Relaxed structures: P42/mmc PtS(101) on Fd-3m Si(111)

4 cells of PtS(101) on 7 of Si(111), with [010] along [1-21]; the film is strained by −4.3% and −4.5% in the plane and +5.4% along its normal. The learned potential PET-MAD placed the film on the substrate, for up to three pairs of terminations. DFT then relaxed up to 6 Å on each side of the interface, with the rest of the substrate held and the rest of the film rigid, and the same atoms of each slab alone.

The interface (7 H, 64 Pt, 64 S and 112 Si atoms), relaxed in r2SCAN+rVV10:
247
Lattice="0 6.6516 0 -13.441 -3.3258 0 0 0 64" pbc="T T F"
H -13.43 -3.32 7.011
H -11.509 0.006 7.011
H -7.669 0.006 7.011
H -3.829 0.006 7.011
H -9.589 3.332 7.011
H -5.749 3.332 7.011
H -1.909 3.332 7.011
Si -13.432 -3.322 8.505
Si -11.512 0.004 8.505
Si -7.672 0.004 8.505
Si -3.832 0.004 8.505
Si -9.592 3.33 8.505
Si -5.752 3.33 8.505
Si -1.911 3.33 8.505
Si -11.513 -2.215 9.261
Si -13.433 1.111 9.261
Si -9.593 1.111 9.261
Si -5.753 1.111 9.261
Si -1.913 1.111 9.261
Si -7.673 4.437 9.261
Si -3.833 4.437 9.261
Si -11.512 -2.214 11.61
Si -13.432 1.112 11.61
Si -9.591 1.112 11.61
Si -5.751 1.112 11.61
Si -1.911 1.112 11.61
Si -7.671 4.438 11.61
Si -3.831 4.438 11.61
Si -13.431 -1.106 12.389
Si -9.591 -1.106 12.389
Si -5.751 -1.106 12.389
Si -11.511 2.22 12.389
Si -7.671 2.22 12.389
Si -3.831 2.22 12.389
Si -1.911 5.546 12.389
Si -9.601 -1.109 14.736
Si -5.76 -1.109 14.736
Si -11.521 2.217 14.736
Si -7.681 2.217 14.736
Si -3.84 2.217 14.736
Si 0 2.217 14.736
Si -1.92 5.543 14.736
Si -11.521 0 15.52
Si -7.681 0 15.52
Si -3.84 0 15.52
Si 0 0 15.52
Si -9.601 3.326 15.52
Si -5.76 3.326 15.52
Si -1.92 3.326 15.52
Si -11.521 0 17.872
Si -7.681 0 17.872
Si -3.84 0 17.872
Si 0 0 17.872
Si -9.601 3.326 17.872
Si -5.76 3.326 17.872
Si -1.92 3.326 17.872
Si -11.521 -2.217 18.656
Si -9.601 1.109 18.656
Si -5.76 1.109 18.656
Si -1.92 1.109 18.656
Si -7.681 4.434 18.656
Si -3.84 4.434 18.656
Si 0 4.434 18.656
Si -11.521 -2.217 21.007
Si -9.601 1.109 21.007
Si -5.76 1.109 21.007
Si -1.92 1.109 21.007
Si -7.681 4.434 21.007
Si -3.84 4.434 21.007
Si 0 4.434 21.007
Si -9.601 -1.109 21.791
Si -5.76 -1.109 21.791
Si -11.521 2.217 21.791
Si -7.681 2.217 21.791
Si -3.84 2.217 21.791
Si 0 2.217 21.791
Si -1.92 5.543 21.791
Si -9.601 -1.109 24.143
Si -5.76 -1.109 24.143
Si -11.521 2.217 24.143
Si -7.681 2.217 24.143
Si -3.84 2.217 24.143
Si 0 2.217 24.143
Si -1.92 5.543 24.143
Si -11.521 0 24.927
Si -7.681 0 24.927
Si -3.84 0 24.927
Si 0 0 24.927
Si -9.601 3.326 24.927
Si -5.76 3.326 24.927
Si -1.92 3.326 24.927
Si -11.506 0.027 27.329
Si -7.675 -0.022 27.287
Si -3.801 0.022 27.267
Si -13.427 3.292 27.269
Si -9.576 3.325 27.277
Si -5.796 3.312 27.251
Si -1.888 3.325 27.285
Si -3.861 4.427 27.921
Si -11.521 -2.231 28.003
Si -5.746 1.093 28.016
Si -9.547 1.136 28.121
Si -1.851 1.111 28.078
Si -7.679 4.422 28.131
Si -0.003 4.439 28.187
Si -4.001 4.447 30.216
Si -11.552 -2.211 30.328
Si -5.681 1.072 30.347
Si -1.737 1.146 30.45
Si -9.414 1.212 30.505
Si -7.66 4.373 30.526
Si -0.053 4.41 30.638
Si -3.721 2.23 30.905
Si -9.63 -1.079 30.962
Si -2.137 5.559 31.035
Si -5.825 -1.083 31.276
Si -11.491 2.275 31.285
Si -13.282 -1.117 31.48
Si -7.299 2.252 31.544
S -3.362 5.7 32.998
S -10.258 -0.95 33.076
S -3.707 2.34 33.087
S -10.245 2.415 33.201
Pt -5.531 -0.997 33.599
Pt -12.459 -1.021 33.709
Pt -5.931 2.368 33.725
Pt -12.365 2.362 33.79
Pt -2.312 3.998 34.027
Pt -9.036 0.702 34.081
Pt -2.341 0.7 34.101
Pt -9.053 4.084 34.141
S -7.584 -0.937 34.754
S -0.993 2.351 34.848
S -0.981 5.672 34.805
S -7.793 2.386 34.917
S -4.931 -0.948 36.034
S -4.98 2.378 36.038
S -11.685 -0.949 36.064
S -11.705 2.373 36.14
Pt -7.008 -0.935 36.99
Pt -10.42 0.707 37.024
Pt -3.701 0.716 37.001
Pt -0.33 2.385 37.033
Pt -10.419 4.044 37.025
Pt -3.715 4.038 37.017
Pt -0.356 5.681 37.034
Pt -7.059 2.367 37.053
S -9.122 -0.948 37.933
S -9.165 2.375 37.967
S -2.443 2.378 37.952
S -2.457 5.7 37.954
S -13.188 -0.95 39.279
S -6.468 -0.95 39.279
S -13.188 2.376 39.279
S -6.468 2.376 39.279
Pt -11.936 -2.615 40.196
Pt -8.575 -0.949 40.196
Pt -11.936 0.711 40.196
Pt -5.215 0.711 40.196
Pt -8.575 2.377 40.196
Pt -1.855 2.377 40.196
Pt -5.215 4.037 40.196
Pt -1.855 5.703 40.196
S -10.685 -0.951 41.114
S -3.964 -0.951 41.114
S -10.685 2.375 41.114
S -3.964 2.375 41.114
S -8.107 -0.95 42.465
S -8.107 2.376 42.465
S -1.386 2.376 42.465
S -1.386 5.702 42.465
Pt -10.214 -0.949 43.382
Pt -6.854 0.711 43.382
Pt -0.134 0.711 43.382
Pt -10.214 2.377 43.382
Pt -3.494 2.377 43.382
Pt -6.854 4.037 43.382
Pt -0.134 4.037 43.382
Pt -3.494 5.703 43.382
S -12.324 -0.951 44.299
S -5.603 -0.951 44.299
S -12.324 2.375 44.299
S -5.603 2.375 44.299
S -9.746 -0.95 45.65
S -9.746 2.376 45.65
S -3.025 2.376 45.65
S -3.025 5.702 45.65
Pt -11.853 -0.949 46.568
Pt -5.133 -0.949 46.568
Pt -8.493 0.711 46.567
Pt -1.773 0.711 46.567
Pt -11.853 2.377 46.568
Pt -5.133 2.377 46.568
Pt -8.493 4.037 46.567
Pt -1.773 4.037 46.567
S -7.242 -0.951 47.485
S -7.242 2.375 47.485
S -0.522 2.375 47.485
S -0.522 5.701 47.485
S -11.385 -0.95 48.836
S -4.664 -0.95 48.836
S -11.385 2.376 48.836
S -4.664 2.376 48.836
Pt -6.772 -0.949 49.754
Pt -10.132 0.711 49.753
Pt -3.412 0.711 49.753
Pt -6.772 2.377 49.754
Pt -0.051 2.377 49.754
Pt -10.132 4.037 49.753
Pt -3.412 4.037 49.753
Pt -0.051 5.703 49.754
S -8.881 -0.951 50.671
S -8.881 2.375 50.671
S -2.161 2.375 50.671
S -2.161 5.701 50.671
S -12.922 -0.945 51.993
S -6.202 -0.945 51.993
S -12.922 2.38 51.993
S -6.202 2.38 51.993
Pt -11.67 -2.61 52.94
Pt -8.294 -0.946 52.911
Pt -11.67 0.716 52.94
Pt -4.949 0.716 52.94
Pt -8.294 2.38 52.911
Pt -1.573 2.38 52.911
Pt -4.949 4.042 52.94
Pt -1.573 5.705 52.911
S -10.388 -0.947 53.829
S -10.388 2.379 53.829
S -3.668 2.379 53.829
S -3.668 5.705 53.829
S -7.692 -0.942 55.157
S -7.692 2.384 55.157
S -0.972 2.384 55.157
S -0.972 5.709 55.157
Pt -13.111 -2.606 56.037
Pt -9.835 -0.94 56.021
Pt -13.111 0.72 56.037
Pt -6.39 0.72 56.037
Pt -9.835 2.386 56.021
Pt -3.114 2.386 56.021
Pt -6.39 4.045 56.037
Pt -3.114 5.711 56.021
S -11.863 -0.944 57.027
S -5.143 -0.944 57.027
S -11.863 2.382 57.027
S -5.143 2.382 57.027

The strained slab of P42/mmc PtS(101) alone (64 Pt and 64 S atoms), relaxed in r2SCAN+rVV10:
128
Lattice="0 6.6516 0 -13.441 -3.3258 0 0 0 38.4" pbc="T T F"
S -10.146 -0.957 7.169
S -10.146 2.372 7.169
S -3.428 2.37 7.169
S -3.428 5.696 7.169
Pt -12.166 -0.965 8.159
Pt -5.446 -0.966 8.159
Pt -8.908 0.708 8.162
Pt -2.192 0.708 8.168
Pt -12.166 2.379 8.159
Pt -5.446 2.38 8.159
Pt -8.905 4.033 8.162
Pt -2.182 4.033 8.156
S -7.601 -0.954 9.009
S -7.601 2.369 9.009
S -0.881 2.369 9.009
S -0.881 5.698 9.009
S -11.637 -0.954 10.331
S -4.917 -0.955 10.331
S -11.637 2.369 10.331
S -4.917 2.369 10.331
Pt -10.345 0.707 11.184
Pt -3.624 0.707 11.182
Pt -10.35 4.033 11.186
Pt -3.63 4.033 11.187
Pt -7 -0.955 11.25
Pt -7 2.369 11.25
Pt -0.279 2.372 11.25
Pt -0.279 5.694 11.25
S -9.101 -0.956 12.161
S -9.101 2.371 12.161
S -2.38 2.372 12.161
S -2.38 5.695 12.161
S -13.148 -0.957 13.502
S -6.427 -0.957 13.502
S -13.148 2.369 13.502
S -6.427 2.369 13.502
Pt -11.895 -2.622 14.419
Pt -8.535 -0.956 14.42
Pt -11.895 0.704 14.419
Pt -5.174 0.704 14.419
Pt -8.535 2.37 14.42
Pt -1.814 2.37 14.42
Pt -5.174 4.029 14.419
Pt -1.814 5.696 14.42
S -10.644 -0.958 15.337
S -3.924 -0.958 15.337
S -10.644 2.368 15.337
S -3.924 2.368 15.337
S -8.066 -0.957 16.688
S -8.066 2.369 16.688
S -1.345 2.369 16.688
S -1.345 5.695 16.688
Pt -10.174 -0.956 17.606
Pt -6.813 0.704 17.605
Pt -0.093 0.704 17.605
Pt -10.174 2.37 17.606
Pt -3.453 2.37 17.606
Pt -6.813 4.03 17.605
Pt -0.093 4.03 17.605
Pt -3.453 5.696 17.606
S -12.283 -0.958 18.523
S -5.562 -0.958 18.523
S -12.283 2.368 18.523
S -5.562 2.368 18.523
S -9.705 -0.957 19.874
S -9.705 2.369 19.874
S -2.984 2.369 19.874
S -2.984 5.695 19.874
Pt -11.813 -0.956 20.791
Pt -5.092 -0.956 20.791
Pt -8.452 0.704 20.791
Pt -1.732 0.704 20.791
Pt -11.813 2.37 20.791
Pt -5.092 2.37 20.791
Pt -8.452 4.029 20.791
Pt -1.732 4.029 20.791
S -7.201 -0.958 21.709
S -7.201 2.368 21.709
S -0.481 2.368 21.709
S -0.481 5.693 21.709
S -11.344 -0.957 23.06
S -4.623 -0.957 23.06
S -11.344 2.369 23.06
S -4.623 2.369 23.06
Pt -6.731 -0.956 23.977
Pt -10.091 0.704 23.977
Pt -3.371 0.704 23.977
Pt -6.731 2.37 23.977
Pt -0.011 2.37 23.977
Pt -10.091 4.029 23.977
Pt -3.371 4.03 23.977
Pt -0.011 5.696 23.977
S -8.841 -0.958 24.894
S -8.841 2.368 24.894
S -2.12 2.368 24.894
S -2.12 5.693 24.894
S -12.881 -0.953 26.216
S -6.161 -0.953 26.216
S -12.881 2.373 26.216
S -6.161 2.373 26.216
Pt -8.253 -0.954 27.134
Pt -8.253 2.372 27.134
Pt -1.532 2.372 27.134
Pt -1.532 5.698 27.134
Pt -11.629 -2.617 27.163
Pt -11.629 0.709 27.163
Pt -4.909 0.709 27.163
Pt -4.909 4.035 27.163
S -10.348 -0.954 28.052
S -10.348 2.371 28.052
S -3.627 2.372 28.052
S -3.627 5.697 28.052
S -7.651 -0.95 29.38
S -7.651 2.376 29.38
S -0.931 2.376 29.38
S -0.931 5.702 29.38
Pt -9.794 -0.948 30.245
Pt -9.794 2.378 30.245
Pt -3.074 2.378 30.245
Pt -3.074 5.704 30.245
Pt -13.07 -2.614 30.26
Pt -13.07 0.712 30.26
Pt -6.349 0.712 30.26
Pt -6.349 4.038 30.26
S -11.823 -0.951 31.25
S -5.102 -0.951 31.25
S -11.823 2.374 31.25
S -5.102 2.374 31.25
